Relaxed structures from a DFT study of a free-standing (101) film of 8 cation layers cut from polar orthorhombic (Pca21) ZrO2; polar axis c, with 3 NH3 taken up on each face per 37 Å² cell

They can include metastable forms, forms that only their symmetry keeps from distorting, and reference structures, such as a clean host or a free molecule. Many lattices were held, and may come from another functional. Learned potentials proposed many of the starting structures, and made any amorphous part.

A film (18 H, 6 N, 32 O and 16 Zr atoms), relaxed in r2SCAN+rVV10:
72
Lattice="5.0622 0 0 0 7.3253 0 0 0 32.6" pbc="T T F"
H 1.639 0.436 7.019
H 0.785 3.811 7.119
H 2.13 4.725 7.442
H 3.152 0.572 7.741
N 2.152 0.804 7.812
H 2.059 1.813 7.834
N 1.206 4.463 7.772
H 0.647 5.332 7.76
O 4.799 7.119 8.265
H 4.102 6.599 8.704
H 4.259 2.323 8.81
H 3.7 3.842 9.069
N 4.283 3.104 9.462
O 2.389 5.846 9.775
Zr 1.095 0.096 9.897
O 1.82 2.083 10.18
Zr 1.11 4.079 10.195
O 4.999 5.657 10.431
O 4.556 0.641 11.131
Zr 3.454 2.209 11.535
O 2.47 4.155 11.759
Zr 3.526 5.976 11.785
O 2.092 0.117 11.883
O 5.044 3.565 12.03
O 2.604 2.124 13.442
O 4.759 6.308 13.385
Zr 1.297 3.752 13.639
Zr 1.246 0.271 13.798
O 2.33 5.624 13.788
O 0.158 1.961 14.108
O 0.184 4.372 15.272
Zr 3.741 5.719 15.328
O 2.546 0.305 15.362
O 2.634 3.679 15.512
Zr 3.785 1.961 15.566
O 5.048 7.324 15.831
O 2.695 5.705 17.11
O 4.88 2.525 17.179
Zr 1.381 3.846 17.21
O 2.45 1.802 17.377
Zr 1.373 7.325 17.414
O 0.268 5.484 17.881
O 2.506 3.788 18.901
O 0.284 0.685 19.025
Zr 3.73 1.962 19.091
O 2.708 7.226 19.173
Zr 3.769 5.398 19.252
O 4.859 3.582 19.828
O 2.626 1.854 20.825
Zr 1.383 0.027 20.864
O 2.318 5.316 20.939
O 4.729 6.194 20.926
Zr 1.284 3.482 21.308
O 0.259 1.615 21.794
Zr 3.67 5.411 22.648
O 2.448 7.236 22.613
O 2.885 3.479 22.778
O 0.349 4.416 22.789
Zr 3.629 1.559 23.015
H 0.682 7.047 23.733
N 4.737 7.016 23.876
H 1.536 5.062 24.273
H 5.035 3.514 24.488
N 4.98 2.524 24.711
N 2.456 5.17 24.725
H 0.893 2.194 24.792
H 2.046 0.639 24.857
O 2.558 1.452 24.869
H 4.567 7.007 24.878
H 2.643 4.27 25.161
H 2.397 5.884 25.443
H 4.485 2.36 25.581

A film (18 H, 6 N, 32 O and 16 Zr atoms), relaxed in r2SCAN+rVV10:
72
Lattice="5.0622 0 0 0 7.3253 0 0 0 32.9" pbc="T T F"
H 1.64 0.438 6.997
H 0.788 3.807 7.104
H 2.133 4.72 7.422
H 3.152 0.568 7.722
H 0.651 5.331 7.739
N 2.152 0.804 7.791
H 2.063 1.814 7.814
N 1.209 4.461 7.754
O 4.8 7.11 8.238
H 4.103 6.593 8.68
H 4.252 2.338 8.789
H 3.698 3.858 9.054
N 4.278 3.116 9.444
O 2.388 5.852 9.757
Zr 1.091 0.1 9.872
O 1.816 2.088 10.155
Zr 1.108 4.082 10.179
O 4.999 5.661 10.419
O 4.542 0.647 11.092
Zr 3.45 2.215 11.511
O 2.474 4.16 11.741
Zr 3.519 5.992 11.764
O 2.08 0.129 11.863
O 5.051 3.558 12.014
O 2.616 2.125 13.427
O 4.751 6.335 13.365
Zr 1.305 3.756 13.624
Zr 1.248 0.28 13.787
O 2.331 5.635 13.766
O 0.172 1.975 14.109
O 0.198 4.398 15.252
Zr 3.744 5.727 15.309
O 2.543 0.306 15.356
O 2.642 3.689 15.492
Zr 3.784 1.963 15.554
O 5.045 0.012 15.822
O 2.706 5.705 17.099
O 4.873 2.553 17.162
Zr 1.385 3.856 17.193
Zr 1.379 0.005 17.405
O 2.449 1.817 17.36
O 0.277 5.498 17.867
O 2.486 3.793 18.906
O 0.296 0.717 19.011
Zr 3.731 1.975 19.08
Zr 3.768 5.404 19.225
O 2.706 7.236 19.155
O 4.853 3.596 19.821
O 2.634 1.853 20.812
Zr 1.384 0.05 20.856
O 2.339 5.341 20.932
O 4.739 6.213 20.868
Zr 1.307 3.49 21.283
O 0.276 1.66 21.805
Zr 3.694 5.432 22.607
O 2.426 7.248 22.639
O 2.922 3.475 22.759
O 0.389 4.47 22.759
Zr 3.641 1.547 23.056
H 0.666 7.063 23.509
O 4.772 7.022 23.666
H 0.175 3.47 24.181
H 1.675 5.288 24.477
N 5.045 2.569 24.643
N 2.662 5.304 24.743
H 0.92 2.141 24.801
N 2.571 1.326 24.978
H 1.939 0.539 25.088
H 2.841 4.437 25.238
H 2.858 6.112 25.325
H 4.621 2.725 25.549
H 2.939 1.52 25.903

A film (18 H, 6 N, 32 O and 16 Zr atoms), relaxed in r2SCAN+rVV10:
72
Lattice="5.0622 0 0 0 7.3253 0 0 0 33.4" pbc="T T F"
H 4.932 0.101 7.023
H 0.832 3.54 7.205
H 2.582 0.574 7.259
H 2.16 4.502 7.331
H 0.494 6.026 7.673
H 2.074 2.034 7.902
N 1.479 3.967 7.86
N 5.058 6.9 7.881
N 2.453 1.097 8.119
H 4.155 6.596 8.254
H 3.367 1.305 8.526
H 3.869 3.547 8.923
O 4.419 3.019 9.515
O 2.495 5.858 9.661
Zr 1.236 0.16 9.961
Zr 1.22 4.106 10.037
O 0.04 5.731 10.104
O 1.874 2.112 10.458
O 4.439 0.634 10.882
Zr 3.698 5.894 11.516
Zr 3.659 2.331 11.623
O 2.445 4.245 11.793
O 4.967 3.945 11.88
O 1.972 7.122 11.877
O 2.436 2.077 13.312
O 4.47 6.457 13.327
O 4.957 1.882 13.478
Zr 1.166 3.772 13.56
Zr 1.186 0.239 13.717
O 1.907 5.583 14.184
O 4.417 4.076 14.662
Zr 3.713 2.109 15.183
Zr 3.722 5.878 15.288
O 2.452 0.415 15.415
O 1.884 3.188 15.523
O 4.978 0.259 15.57
O 4.429 2.659 17.006
O 2.463 5.571 16.972
O 4.99 5.417 17.11
Zr 1.195 7.278 17.231
Zr 1.201 3.738 17.364
O 1.905 1.758 17.841
O 4.445 0.255 18.343
Zr 3.733 5.595 18.825
Zr 3.72 2.073 18.943
O 2.452 3.932 19.076
O 4.982 3.771 19.227
O 1.909 6.682 19.187
O 2.407 1.767 20.571
O 4.425 6.147 20.681
O 4.935 1.594 20.781
Zr 1.152 3.428 20.962
Zr 1.159 7.25 20.981
O 1.839 5.255 21.536
O 4.44 3.767 22.048
Zr 3.59 1.802 22.433
O 2.483 0.092 22.541
Zr 3.571 5.559 22.537
O 1.96 2.859 22.856
O 4.955 7.25 22.963
H 0.441 7.281 23.773
H 0.559 2.583 24.022
N 4.674 2.424 24.421
H 4.328 3.35 24.7
N 3.509 5.258 24.67
H 1.938 1.131 25.033
H 2.799 4.685 25.117
H 2.231 6.849 25.076
H 4.756 1.796 25.212
N 1.559 0.247 25.362
H 4.089 5.679 25.387
H 1.56 0.278 26.377
